Relaxed structures: I-42m Ag2ZnSnS4(001) on I-42m Cu2ZnGeSe4(001)

1 cell of Ag2ZnSnS4(001) on 1 of Cu2ZnGeSe4(001), with [010] along [100]; the film is strained by +2.0% and +2.0% in the plane and −2.6% along its normal. The learned potential PET-MAD placed the film on the substrate, for up to three pairs of terminations. DFT then relaxed up to 6 Å on each side of the interface, with the rest of the substrate held and the rest of the film rigid, and the same atoms of each slab alone.

The interface (8 Ag, 8 Cu, 4 Ge, 16 S, 16 Se, 4 Sn and 8 Zn atoms), relaxed in r2SCAN+rVV10:
64
Lattice="5.5615 0 0 0 5.5615 0 0 0 57.6" pbc="T T F"
Cu 2.776 0.016 6.988
Se 4.402 1.509 7.177
Se 1.171 4.062 7.178
Zn 2.779 2.779 8.589
Ge 5.56 5.56 8.649
Se 1.375 1.36 10.087
Se 4.185 4.201 10.087
Cu 2.781 0 11.429
Cu 0 2.781 11.429
Se 4.144 1.417 12.774
Se 1.417 4.144 12.774
Zn 0 0 14.213
Ge 2.781 2.781 14.213
Se 1.417 1.417 15.652
Se 4.144 4.144 15.652
Cu 2.781 0 16.997
Cu 0 2.781 16.997
Se 4.198 1.363 18.341
Se 1.363 4.198 18.341
Ge 0 0 19.781
Zn 2.781 2.781 19.781
Se 1.363 1.363 21.22
Se 4.198 4.198 21.22
Cu 5.558 2.777 22.582
Cu 2.777 5.558 22.552
Se 4.12 1.41 23.908
Se 1.43 4.148 23.909
Zn 5.554 5.559 25.336
Ge 2.772 2.777 25.366
Se 1.327 1.484 26.773
Se 4.219 4.069 26.77
Cu 5.544 2.769 28.321
Ag 2.765 5.545 28.329
S 4.222 1.498 29.666
S 1.301 4.045 29.667
Zn 2.76 2.77 31.027
Sn 5.541 5.552 31.062
S 1.422 1.409 32.411
S 4.096 4.134 32.409
Ag 5.532 2.768 34.004
Ag 2.755 5.549 34.006
S 4.179 1.335 35.601
S 1.34 4.189 35.599
Sn 2.756 2.759 36.965
Zn 5.537 5.539 36.963
S 1.322 1.347 38.328
S 4.179 4.186 38.33
Ag 5.535 2.768 39.923
Ag 2.751 5.549 39.921
S 4.12 1.408 41.516
S 1.399 4.115 41.518
Zn 2.756 2.758 42.88
Sn 5.537 5.54 42.882
S 1.398 1.405 44.247
S 4.102 4.128 44.245
Ag 5.532 2.768 45.838
Ag 2.755 5.549 45.84
S 4.194 1.358 47.437
S 1.304 4.183 47.437
Sn 2.748 2.771 48.797
Zn 5.528 5.548 48.848
S 1.568 1.145 50.212
S 3.923 4.402 50.213
Ag 5.518 2.766 50.588

The strained slab of I-42m Ag2ZnSnS4(001) alone (8 Ag, 16 S, 4 Sn and 4 Zn atoms), relaxed in r2SCAN+rVV10:
32
Lattice="5.5615 0 0 0 5.5615 0 0 0 34.56" pbc="T T F"
Ag 2.746 5.548 6.614
S 4.352 1.612 6.989
S 1.149 3.914 6.988
Zn 2.746 2.762 8.357
Sn 5.528 5.542 8.402
S 1.411 1.393 9.767
S 4.082 4.13 9.764
Ag 5.52 2.758 11.362
Ag 2.743 5.539 11.364
S 4.167 1.325 12.959
S 1.328 4.179 12.957
Sn 2.744 2.749 14.323
Zn 5.525 5.529 14.321
S 1.31 1.337 15.686
S 4.167 4.176 15.688
Ag 5.523 2.758 17.281
Ag 2.739 5.539 17.279
S 4.109 1.398 18.874
S 1.387 4.106 18.876
Zn 2.744 2.748 20.238
Sn 5.525 5.53 20.24
S 1.386 1.395 21.605
S 4.09 4.118 21.603
Ag 5.52 2.758 23.195
Ag 2.743 5.539 23.198
S 4.182 1.348 24.795
S 1.292 4.173 24.795
Sn 2.736 2.761 26.155
Zn 5.516 5.539 26.205
S 1.556 1.135 27.57
S 3.911 4.392 27.571
Ag 5.506 2.756 27.946
